Relaxed structures from a DFT study of an O vacancy near the interface of Al2O3 on Ge(001)

They can include metastable forms and reference structures, such as a clean host or a free molecule. Learned potentials proposed many of the starting structures, and made any amorphous part.

A reaction's end (Al52Ge96H5O89, charge +1), relaxed in r2SCAN:
242
Lattice="11.3521 0 0 0 11.3521 0 0.9681 0.4424 29.8057" pbc="T T T"
O 8.513 8.722 0.069
Ge 5.021 10.537 0.414
Ge 2.054 1.937 0.503
Ge 4.395 4.21 0.473
Ge 7.467 1.385 0.702
Ge 10.581 4.841 0.727
Ge 1.061 6.505 0.815
Ge 7.454 7.414 0.823
Ge 9.868 9.679 0.879
Ge 3.342 0.276 1.867
Ge 5.958 2.895 1.911
Ge 0.279 2.988 1.901
Ge 3.066 5.697 1.953
Ge 5.819 8.758 1.97
Ge 8.834 5.811 2.09
Ge 0.224 8.429 2.072
Ge 8.754 11.369 2.199
Ge 1.749 10.071 3.204
Ge 4.462 7.205 3.324
Ge 10.278 1.502 3.377
Ge 1.746 4.248 3.45
Ge 7.331 4.36 3.359
Ge 4.619 1.543 3.486
Ge 7.322 9.944 3.54
Ge 10.174 7.179 3.616
Ge 3.072 8.625 4.749
Ge 0.354 0.073 4.759
Ge 8.79 2.916 4.767
Ge 5.922 5.795 4.769
Ge 5.964 0.073 4.898
Ge 3.141 2.879 4.891
Ge 0.301 5.684 4.856
Ge 8.755 8.585 4.967
Ge 10.208 4.288 6.241
Ge 4.544 4.356 6.23
Ge 1.692 7.174 6.22
Ge 4.508 9.984 6.23
Ge 10.248 10.04 6.232
Ge 1.722 1.441 6.274
Ge 7.408 1.5 6.257
Ge 7.335 7.131 6.293
Ge 5.955 2.918 7.644
Ge 3.118 5.751 7.643
Ge 0.263 8.569 7.644
Ge 0.269 2.867 7.653
Ge 8.788 5.699 7.656
Ge 5.92 8.577 7.663
Ge 3.126 11.37 7.682
Ge 8.83 11.432 7.668
Ge 4.553 1.461 9.073
Ge 10.222 1.481 9.107
Ge 1.706 4.291 9.059
Ge 7.373 4.302 9.075
Ge 4.527 7.146 9.071
Ge 10.205 7.125 9.072
Ge 1.693 9.953 9.067
Ge 7.38 9.989 9.062
Ge 3.103 2.845 10.494
Ge 8.754 2.876 10.493
Ge 5.966 5.741 10.464
Ge 11.639 5.697 10.488
Ge 3.085 8.514 10.473
Ge 8.764 8.528 10.481
Ge 5.996 11.422 10.505
Ge 11.667 11.399 10.467
Ge 4.568 4.291 11.837
Ge 4.513 9.955 11.814
Ge 10.22 9.979 11.807
Ge 10.185 4.275 11.882
Ge 1.71 7.095 11.935
Ge 1.698 1.415 11.965
Ge 7.388 1.493 11.988
Ge 7.343 7.121 11.955
Ge 11.614 8.585 13.235
Ge 11.511 2.799 13.324
Ge 3.153 5.603 13.303
Ge 8.789 5.665 13.342
Ge 5.862 8.576 13.298
Ge 3.198 11.319 13.327
Ge 8.878 11.361 13.285
Ge 5.916 2.954 13.372
Ge 10.189 7.22 14.648
Ge 7.305 10.059 14.605
Ge 1.727 4.106 14.658
Ge 1.682 9.91 14.72
Ge 4.566 1.438 14.775
Ge 4.53 7.049 14.755
Ge 10.274 1.289 14.907
Ge 7.498 4.179 14.882
Ge 11.76 5.793 15.81
Ge 6.487 0.55 15.971
Ge 2.53 2.122 15.977
Ge 6.392 6.028 16.04
Ge 8.629 8.613 15.982
Ge 2.843 8.261 16.092
Ge 8.378 2.217 16.169
Ge 0.752 11.566 16.277
O 7.534 7.305 16.674
O 1.488 7.026 16.775
H 11.058 5.189 17.051
O 9.15 9.564 17.338
O 3.571 9.097 17.419
H 6.141 11.557 17.409
O 6.213 3.276 17.545
O 2.788 2.675 17.623
O 5.91 6.009 17.819
O 11.851 11.033 17.941
O 8.742 2.326 17.977
O 6.465 9.273 18.158
Al 1.008 6.8 18.528
Al 6.672 7.526 18.529
Al 5.673 4.48 18.627
Al 4.762 9.231 18.645
Al 1.694 3.385 18.678
O 1.896 5.193 18.764
Al 7.015 2.383 18.875
Al 8.445 9.482 18.959
O 11.371 3.197 19.079
O 1.3 8.351 19.161
O 10.794 6.248 19.349
Al 11.784 9.853 19.282
O 5.697 1.387 19.392
O 8.206 7.707 19.378
Al 9.83 2.256 19.546
O 5.107 7.774 19.594
O 4.441 4.686 19.838
O 10.147 9.26 19.808
H 3.494 2.628 19.864
O 4.436 10.439 19.904
O 6.813 3.97 19.979
O 7.713 10.699 20.039
O 8.132 1.87 20.223
O 2.627 2.909 20.231
Al 11.075 4.678 20.185
Al 6.013 11.308 20.235
Al 2.836 5.159 20.302
Al 9.828 7.537 20.325
O 10.286 0.767 20.57
O 9.671 3.803 20.722
O 1.385 10.767 20.655
O 3.028 6.703 21.11
Al 3.108 10.542 21.092
O 1.18 4.983 21.199
Al 8.554 0.36 21.341
Al 5.644 4.453 21.31
Al 4.625 7.654 21.309
Al 8.176 3.197 21.45
Al 11.642 0.474 21.652
O 5.664 6.186 21.687
O 11.191 7.356 21.731
O 8.788 7.022 21.794
Al 1.445 6.652 21.945
Al 2.714 2.425 22.048
O 3.538 9.084 22.032
O 6.24 11.509 22.013
O 3.45 0.709 22.058
O 4.461 3.392 22.144
O 6.247 8.546 22.123
O 0.962 1.963 22.321
Al 7.094 7.008 22.304
O 7.159 4.232 22.44
O 8.638 1.773 22.506
O 8.52 10.384 22.669
Al 4.912 0.615 23.111
Al 10.027 7.114 23.065
Al 6.776 9.911 23.13
O 11.286 10.934 23.155
O 2.532 3.271 23.628
O 1.755 6.625 23.6
Al 3.853 9.118 23.798
Al 4.256 3.503 23.937
O 5.122 10.405 23.918
O 7.422 6.462 23.962
Al 9.768 10.287 23.992
Al 0.83 2.705 24.126
Al 8.802 1.876 24.222
Al 7.098 4.613 24.189
O 10.37 5.791 24.222
O 10.008 8.479 24.162
O 4.822 1.861 24.339
O 10.257 2.896 24.417
O 4.436 7.624 24.363
O 7.348 2.794 24.644
O 5.287 4.823 24.572
Al 1.036 10.937 24.591
Al 12.109 5.928 24.745
O 2.573 10.041 24.659
O 7.15 9.142 24.831
O 8.998 11.626 24.973
O 1.286 1.251 25.092
O 12.143 4.25 25.232
Al 9.93 4.401 25.42
Al 7.642 7.493 25.388
Al 4.874 6.396 25.464
O 11.173 10.095 25.574
O 8.152 4.74 25.729
Al 10.707 8.277 25.944
Al 5.164 1.484 26.091
O 12.007 7.003 26.137
O 6.567 0.396 26.19
Al 6.417 9.99 26.279
Al 7.291 3.264 26.406
O 9.048 7.653 26.41
Al 3.234 10.159 26.393
O 3.709 0.591 26.47
O 6.328 6.913 26.47
O 2.743 3.117 26.658
O 3.743 5.898 26.724
Al 8.381 11.707 26.74
Al 2.119 1.455 26.824
O 5.62 3.009 26.841
O 4.872 9.6 26.945
O 8.464 2.16 27.019
Al 0.882 3.847 27.009
O 2.748 8.512 26.97
O 10.417 4.045 27.085
O 1.675 10.968 27.231
Al 2.124 6.845 27.286
O 7.918 9.972 27.317
O 11.925 2.178 27.538
Al 11.249 10.585 27.454
Al 3.456 4.359 27.622
O 9.977 11.757 27.567
O 10.712 8.918 27.655
Al 10.121 2.275 27.816
O 1.761 5.103 27.88
Al 8.979 8.675 27.963
Al 6.387 6.819 28.283
Al 3.865 8.604 28.451
O 2.614 1.348 28.947
O 6.225 5.175 28.856
O 7.993 7.446 28.886
H 5.561 10.49 28.863
O 2.529 7.332 28.983
Al 2.116 11.029 29.007
O 5.236 7.78 29.072
H 10.958 5.022 29.163
O 11.752 10.797 29.317
O 3.943 3.759 29.358
O 9.633 2.569 29.495
O 3.292 9.922 29.456
O 7.324 0.709 29.658

A reaction's end (Al52Ge96H5O89, charge +1), relaxed in r2SCAN:
242
Lattice="11.3521 0 0 0 11.3521 0 0.9681 0.4424 29.8057" pbc="T T T"
O 8.516 8.734 0.082
Ge 5.021 10.548 0.411
Ge 2.06 1.947 0.506
Ge 4.398 4.216 0.472
Ge 7.478 1.397 0.692
Ge 10.584 4.848 0.714
Ge 1.064 6.511 0.808
Ge 7.456 7.425 0.826
Ge 9.876 9.691 0.876
Ge 3.346 0.287 1.87
Ge 5.965 2.904 1.905
Ge 0.283 3.001 1.897
Ge 3.069 5.707 1.947
Ge 5.819 8.768 1.968
Ge 8.839 5.819 2.085
Ge 0.23 8.437 2.065
Ge 8.759 11.38 2.194
Ge 1.752 10.08 3.199
Ge 4.461 7.215 3.32
Ge 10.28 1.513 3.372
Ge 1.748 4.262 3.446
Ge 7.334 4.371 3.354
Ge 4.626 1.555 3.483
Ge 7.322 9.958 3.534
Ge 10.178 7.189 3.609
Ge 3.072 8.635 4.745
Ge 0.353 0.082 4.753
Ge 8.792 2.926 4.762
Ge 5.923 5.805 4.763
Ge 5.967 0.085 4.895
Ge 3.145 2.893 4.884
Ge 0.303 5.697 4.852
Ge 8.757 8.596 4.958
Ge 10.209 4.3 6.233
Ge 4.546 4.369 6.23
Ge 1.691 7.186 6.219
Ge 4.508 9.996 6.222
Ge 10.244 10.05 6.23
Ge 1.725 1.453 6.261
Ge 7.409 1.512 6.255
Ge 7.336 7.143 6.285
Ge 0.271 2.876 7.639
Ge 5.956 2.929 7.644
Ge 8.789 5.71 7.647
Ge 3.118 5.765 7.642
Ge 0.26 8.579 7.643
Ge 5.92 8.589 7.653
Ge 3.125 11.384 7.672
Ge 8.826 11.442 7.668
Ge 1.703 4.298 9.049
Ge 4.55 1.47 9.069
Ge 10.225 1.495 9.095
Ge 7.377 4.317 9.071
Ge 10.2 7.132 9.071
Ge 4.529 7.166 9.066
Ge 1.69 9.973 9.056
Ge 7.371 9.999 9.06
Ge 3.1 2.856 10.489
Ge 8.767 2.891 10.485
Ge 11.635 5.694 10.481
Ge 5.967 5.758 10.455
Ge 3.085 8.545 10.46
Ge 8.753 8.535 10.477
Ge 5.982 11.428 10.507
Ge 11.66 11.413 10.46
Ge 4.566 4.308 11.82
Ge 4.498 9.969 11.837
Ge 10.213 9.99 11.795
Ge 10.188 4.279 11.899
Ge 1.712 7.112 11.897
Ge 1.691 1.425 11.963
Ge 7.392 1.506 11.962
Ge 7.336 7.13 11.957
Ge 11.596 8.569 13.2
Ge 11.526 2.795 13.35
Ge 5.942 2.985 13.334
Ge 3.171 5.658 13.27
Ge 8.787 5.676 13.346
Ge 5.844 8.575 13.307
Ge 8.853 11.356 13.269
Ge 3.164 11.342 13.352
Ge 1.696 4.234 14.618
Ge 10.178 7.24 14.65
Ge 7.282 10.064 14.601
Ge 4.637 1.438 14.721
Ge 1.684 9.836 14.7
Ge 4.536 7.044 14.787
Ge 10.188 1.326 14.899
Ge 7.491 4.195 14.881
H 1.641 1.206 15.904
Ge 2.791 2.465 15.924
Ge 11.721 5.833 15.858
Ge 6.465 0.514 16.003
Ge 8.602 8.618 15.971
Ge 6.4 6.019 16.074
Ge 2.823 8.218 16.125
Ge 8.306 2.23 16.182
Ge 11.771 11.255 16.253
O 7.55 7.297 16.657
O 1.461 7.028 16.828
H 11.023 5.151 17.046
O 9.14 9.591 17.309
O 3.515 9.113 17.424
H 6.031 0.311 17.454
O 6.203 3.295 17.534
O 2.762 2.653 17.633
O 5.937 6.002 17.84
O 11.816 10.928 17.949
O 8.734 2.329 17.958
O 6.407 9.255 18.128
Al 1.045 6.76 18.616
Al 6.64 7.537 18.578
Al 5.638 4.466 18.653
Al 4.717 9.216 18.65
Al 1.742 3.318 18.814
O 1.867 5.164 18.819
Al 7.03 2.367 18.852
Al 8.507 9.466 18.965
O 5.828 1.179 19.14
O 11.361 3.167 19.053
O 1.362 8.313 19.241
O 10.771 6.253 19.338
O 8.201 7.712 19.371
Al 11.818 9.793 19.352
Al 9.837 2.25 19.558
O 5.077 7.767 19.605
O 10.168 9.226 19.784
O 4.456 4.755 19.867
O 4.425 10.421 19.909
O 6.787 3.897 19.982
O 7.754 10.635 20.054
O 8.13 1.84 20.211
Al 11.064 4.665 20.163
Al 6.048 11.228 20.189
Al 9.829 7.519 20.342
O 2.492 3.15 20.384
Al 2.787 5.002 20.409
O 10.285 0.749 20.573
O 9.643 3.792 20.679
O 1.384 10.757 20.663
Al 3.114 10.536 21.103
O 3.018 6.613 21.162
Al 8.538 0.354 21.347
Al 5.636 4.453 21.309
O 1.026 5.085 21.27
Al 4.577 7.592 21.313
Al 8.161 3.189 21.431
Al 11.635 0.467 21.666
O 5.673 6.183 21.706
O 11.167 7.47 21.73
O 8.786 7.007 21.799
Al 1.409 6.71 21.939
O 3.45 0.703 22.043
Al 2.721 2.436 21.975
O 3.518 9.054 22.024
O 6.25 11.533 21.957
O 6.253 8.548 22.123
O 4.537 3.345 22.156
Al 7.093 7.013 22.315
O 0.962 1.924 22.358
O 7.189 4.255 22.43
O 8.636 1.776 22.499
O 8.509 10.39 22.687
Al 4.924 0.64 23.069
Al 10.033 7.139 23.068
Al 6.772 9.905 23.132
O 11.279 10.91 23.158
O 2.549 3.285 23.582
O 1.691 6.756 23.609
Al 3.855 9.118 23.784
Al 4.27 3.489 23.918
O 5.124 10.419 23.876
O 7.415 6.472 23.975
Al 9.761 10.29 24.002
Al 0.856 2.708 24.095
Al 8.812 1.887 24.212
Al 7.105 4.618 24.178
O 10.367 5.809 24.227
O 9.979 8.485 24.188
O 4.826 1.847 24.343
O 10.265 2.906 24.414
O 4.442 7.634 24.373
O 7.352 2.794 24.641
O 5.293 4.818 24.572
Al 1.041 10.938 24.581
Al 12.108 5.949 24.735
O 2.583 10.047 24.658
O 7.142 9.151 24.847
O 9.006 11.639 24.979
O 1.294 1.253 25.088
O 12.169 4.264 25.209
Al 9.934 4.411 25.407
Al 7.648 7.501 25.395
Al 4.888 6.393 25.457
O 11.186 10.095 25.582
O 8.155 4.742 25.725
Al 10.709 8.276 25.954
Al 5.165 1.486 26.087
O 6.57 0.402 26.201
O 12.004 6.995 26.158
Al 6.423 9.998 26.294
Al 7.292 3.268 26.398
O 9.047 7.656 26.43
Al 3.239 10.159 26.388
O 3.714 0.59 26.48
O 6.333 6.92 26.479
O 2.755 3.114 26.643
O 3.758 5.901 26.724
Al 8.386 11.721 26.74
Al 2.119 1.456 26.798
O 5.619 3.014 26.845
O 8.463 2.172 27.033
Al 0.899 3.853 26.986
O 2.756 8.514 26.972
O 4.878 9.608 26.965
O 10.433 4.052 27.071
O 1.681 10.972 27.234
Al 2.134 6.841 27.281
O 7.924 9.985 27.331
Al 11.254 10.593 27.445
O 11.939 2.187 27.533
O 9.985 0.417 27.567
Al 3.477 4.351 27.605
O 10.713 8.928 27.666
Al 10.133 2.289 27.805
O 1.78 5.094 27.88
Al 8.981 8.684 27.965
Al 6.388 6.83 28.286
Al 3.872 8.613 28.45
O 6.237 5.185 28.867
O 7.993 7.458 28.897
H 5.556 10.504 28.86
O 2.62 1.353 28.963
O 2.534 7.335 28.981
Al 2.123 11.035 29.003
H 10.96 5.026 29.149
O 5.237 7.785 29.086
O 11.758 10.809 29.32
O 3.955 3.761 29.36
O 9.649 2.579 29.494
O 3.292 9.924 29.468
O 7.325 0.719 29.664

A reaction's end (Al52Ge96H5O89, charge +1), relaxed in r2SCAN:
242
Lattice="11.3521 0 0 0 11.3521 0 0.9681 0.4424 29.8057" pbc="T T T"
O 8.505 8.763 0.075
Ge 5.017 10.587 0.406
Ge 2.049 1.951 0.5
Ge 4.393 4.235 0.47
Ge 7.471 1.433 0.691
Ge 10.582 4.902 0.713
Ge 1.068 6.556 0.806
Ge 7.453 7.453 0.832
Ge 9.863 9.719 0.88
Ge 3.35 0.333 1.875
Ge 0.282 3.047 1.882
Ge 5.97 2.952 1.907
Ge 3.073 5.755 1.937
Ge 5.821 8.816 1.96
Ge 8.847 5.872 2.095
Ge 0.233 8.488 2.064
Ge 8.762 0.079 2.188
Ge 1.748 10.148 3.199
Ge 4.454 7.279 3.312
Ge 10.274 1.582 3.364
Ge 1.746 4.322 3.433
Ge 7.331 4.433 3.354
Ge 4.625 1.62 3.483
Ge 7.32 10.02 3.528
Ge 10.181 7.253 3.612
Ge 0.36 0.172 4.748
Ge 3.077 8.714 4.74
Ge 8.797 3.004 4.76
Ge 0.314 5.772 4.847
Ge 5.927 5.887 4.755
Ge 5.976 0.161 4.889
Ge 3.15 2.977 4.876
Ge 8.764 8.678 4.954
Ge 7.41 1.602 6.249
Ge 10.212 4.392 6.228
Ge 4.542 4.467 6.219
Ge 1.689 7.281 6.211
Ge 4.51 10.089 6.217
Ge 10.246 10.152 6.216
Ge 1.727 1.558 6.259
Ge 7.333 7.236 6.278
Ge 0.282 2.994 7.643
Ge 5.959 3.036 7.625
Ge 8.798 5.82 7.636
Ge 3.125 5.879 7.634
Ge 0.27 8.7 7.629
Ge 3.139 0.148 7.661
Ge 8.84 0.197 7.66
Ge 5.929 8.697 7.65
Ge 7.378 4.429 9.046
Ge 10.197 7.272 9.048
Ge 1.697 10.108 9.044
Ge 4.559 1.594 9.062
Ge 10.236 1.611 9.088
Ge 1.707 4.44 9.052
Ge 4.522 7.292 9.064
Ge 7.383 10.116 9.052
Ge 5.979 5.885 10.426
Ge 6.013 0.211 10.494
Ge 11.68 0.197 10.46
Ge 3.109 2.991 10.477
Ge 8.771 3.016 10.46
Ge 11.643 5.882 10.465
Ge 3.095 8.704 10.458
Ge 8.771 8.674 10.481
Ge 4.583 4.449 11.795
Ge 10.181 4.455 11.827
Ge 4.518 10.136 11.83
Ge 10.231 10.138 11.804
Ge 1.687 7.33 11.909
Ge 7.327 7.267 11.935
Ge 1.699 1.585 11.961
Ge 7.428 1.626 11.961
Ge 3.161 5.844 13.184
Ge 11.504 3.011 13.277
Ge 5.963 3.106 13.298
Ge 8.788 5.822 13.306
Ge 5.867 8.735 13.296
Ge 11.608 8.805 13.298
Ge 8.93 11.526 13.302
Ge 3.204 11.518 13.353
Ge 1.714 4.431 14.513
Ge 10.139 7.385 14.645
Ge 7.331 10.207 14.594
Ge 4.623 1.667 14.742
Ge 4.468 7.221 14.725
Ge 7.524 4.298 14.825
Ge 1.679 10.172 14.811
Ge 10.316 1.538 14.909
Ge 11.714 5.983 15.797
Ge 6.472 0.674 15.936
Ge 2.666 2.638 15.851
Ge 6.287 6.071 15.938
Ge 8.541 8.686 16.014
Ge 2.768 8.419 16.117
Ge 1.012 0.789 16.183
Ge 8.346 2.328 16.167
O 7.359 7.391 16.618
O 1.381 7.22 16.837
H 11.074 5.243 16.992
H 6.112 0.291 17.362
O 2.62 3.231 17.539
O 6.25 3.175 17.467
O 3.484 9.193 17.478
O 9.11 9.455 17.466
O 5.814 5.917 17.71
O 1.151 0.847 17.967
O 8.739 2.283 17.972
H 2.259 4.696 17.99
O 6.39 9.267 18.238
Al 6.466 7.461 18.436
Al 5.646 4.365 18.536
Al 1.008 6.814 18.578
Al 1.627 2.369 18.731
O 1.982 5.333 18.72
Al 4.67 9.242 18.705
Al 7.037 2.296 18.845
Al 8.293 9.361 19.015
O 11.359 3.062 19.052
O 5.779 1.183 19.218
O 10.746 6.148 19.324
O 7.979 7.527 19.323
Al 9.824 2.155 19.532
O 4.971 7.702 19.525
O 1.439 8.121 19.554
O 4.457 4.557 19.76
O 6.822 3.866 19.892
O 10.015 8.907 20.012
O 4.39 10.389 20.003
Al 11.106 4.515 20.096
Al 9.506 7.209 20.107
O 7.703 10.58 20.119
O 8.125 1.767 20.225
Al 6.007 11.226 20.248
O 2.435 2.876 20.257
Al 2.793 4.774 20.268
O 10.271 0.659 20.587
Al 11.697 8.944 20.578
O 9.659 3.726 20.672
O 1.289 10.456 21.009
Al 5.645 4.355 21.209
O 1.076 4.993 21.153
O 3.165 6.336 21.171
Al 3.084 10.396 21.204
Al 4.607 7.442 21.255
Al 8.2 3.108 21.438
Al 8.531 11.642 21.372
O 5.792 6.098 21.556
Al 11.573 0.407 21.731
O 8.931 6.839 21.762
Al 2.701 2.337 21.946
O 11.519 7.633 21.886
Al 1.615 6.513 21.966
O 3.521 8.868 22.035
O 6.241 11.491 22.01
O 3.417 0.602 22.08
O 4.488 3.304 22.087
O 6.33 8.458 22.085
Al 7.171 6.922 22.256
O 0.939 1.862 22.353
O 7.171 4.148 22.393
O 8.665 1.708 22.512
O 8.499 10.332 22.71
Al 10.171 7.14 23.025
Al 4.898 0.559 23.103
Al 6.767 9.824 23.127
O 11.204 10.885 23.225
O 2.535 3.208 23.55
O 1.898 6.459 23.63
Al 3.847 9.008 23.799
Al 4.259 3.447 23.86
O 7.447 6.408 23.923
O 5.101 10.318 23.864
Al 0.854 2.645 24.098
Al 7.111 4.55 24.137
Al 9.713 10.243 24.054
Al 8.811 1.834 24.227
O 10.453 5.778 24.157
O 9.986 8.439 24.172
O 4.82 1.812 24.324
O 10.267 2.854 24.398
O 4.49 7.557 24.381
O 5.3 4.757 24.53
O 7.35 2.743 24.632
O 2.562 9.974 24.638
Al 1.018 10.882 24.61
Al 0.816 5.865 24.746
O 7.155 9.096 24.841
O 8.983 11.597 25.01
O 1.289 1.198 25.093
O 12.155 4.185 25.221
Al 9.97 4.367 25.379
Al 7.665 7.433 25.363
Al 4.907 6.31 25.458
O 11.164 10.04 25.608
O 8.186 4.701 25.672
Al 10.718 8.226 25.967
Al 5.165 1.462 26.078
O 12.029 6.962 26.122
O 6.558 11.713 26.198
Al 6.428 9.952 26.286
Al 7.302 3.243 26.383
O 9.053 7.621 26.416
Al 3.238 10.125 26.375
O 3.711 0.556 26.456
O 6.363 6.842 26.458
O 2.749 3.076 26.656
O 3.768 5.855 26.723
Al 2.118 1.418 26.805
O 5.629 2.989 26.828
Al 8.37 11.688 26.766
O 2.76 8.478 26.949
O 4.877 9.569 26.94
O 8.463 2.141 27.023
Al 0.893 3.809 27.003
O 10.429 4.02 27.06
O 1.681 10.935 27.228
Al 2.15 6.811 27.276
O 7.921 9.946 27.328
O 11.93 2.144 27.535
Al 11.249 10.552 27.472
Al 3.472 4.32 27.612
O 9.974 11.73 27.584
O 10.724 8.872 27.683
Al 10.126 2.259 27.806
O 1.773 5.071 27.867
Al 8.985 8.653 27.966
Al 6.413 6.798 28.273
Al 3.89 8.588 28.426
O 6.243 5.16 28.854
O 8.01 7.437 28.902
H 5.543 10.546 28.857
O 2.628 1.334 28.959
O 2.557 7.311 28.967
Al 2.135 11.014 29.002
H 10.959 5.092 29.146
O 5.263 7.769 29.05
O 11.767 10.793 29.312
O 3.953 3.76 29.357
O 3.306 9.898 29.441
O 9.645 2.594 29.479
O 7.323 0.755 29.651
